Ce2ZnIn (P4/mmm)

This crystal was derived from La2ZnIn (P4/mmm; itself a constructed crystal) by replacing La by Ce.

Method
Our DFT code relaxed the cell in PBEsol, with our DFT code's soft PAW datasets, plane waves to 420 eV, Gaussian smearing of 0.1 eV. A copy was also relaxed with the hybrid HSE06 (our DFT code) and the machine-learned potential MACE-MPA-0.

Computing times, on virtual CPUs of a shared AMD EPYC server
Method | k-points | One run
PBEsol (our DFT code) | 10×10×5 | 63 s on 1 CPU
rMS-RPBEl (VASP) | 10×10×5 | not given
r2SCAN (our DFT code) | 10×10×5 | 70 s on 1 CPU
HSE06 (our DFT code) | 8×8×4 | 3.2 min on 12 CPUs
MACE-MPA-0 | n/a | under 1 s on 1 CPU
One run is the wall time to compute the 4-atom cell from scratch, at fixed geometry with those k-points, plus any analysis of its bands, orbitals and charges, which differs between methods.

A machine-learned potential finds that this structure, once disturbed, distorts and gains at least 50 meV per atom. PBEsol: Without U the 4f levels lie too near the Fermi level. HSE06: An open 4f shell can settle in one of several states, which need not be the lowest. HSE06 tends to make a metal's bands too wide and its moments too large, so a GGA is often nearer to measurement. The density of states is a broadened average over interpolated bands, and can be 20% or more from the value at the Fermi level itself. Bulk Ce2ZnIn was computed with parallel spins. At its relaxed geometry under PBEsol, the lower of two antiparallel starts ends within 15 meV per magnetic atom, so the true order is left open. A review of the runs doubts the volume per atom, formation energy, density of states and spin moment per atom from HSE06 (our DFT code), as the cell's symmetry or starting geometry may have kept it from a lower structure.

Structure
data_Ce2ZnIn
_symmetry_space_group_name_H-M 'P4/mmm'
_symmetry_Int_Tables_number 123
_cell_length_a 3.84
_cell_length_b 3.84
_cell_length_c 6.613
_cell_angle_alpha 90
_cell_angle_beta 90
_cell_angle_gamma 90
loop_
_atom_site_label
_atom_site_fract_x
_atom_site_fract_y
_atom_site_fract_z
Zn1 0.5 0.5 0
In1 0.5 0.5 0.5
Ce1 0 0 0.2095

Stability
At 0 K, PBEsol finds it unstable against strain.

Properties
Property | PBEsol | HSE06 | MACE-MPA-0
Formation energy (eV/atom) | −0.201 | n/a | −0.256
Spin moment per atom (μB) | 0.38 | 0.59 | n/a
Volume per atom (Å³) | 24.37 | n/a | 25.39
Density of states at E_F (states/eV per atom) | 2.76 | 0.81 | n/a

It has no band gap in PBEsol, and the states at the Fermi level are mainly Ce f. It has none in HSE06 either.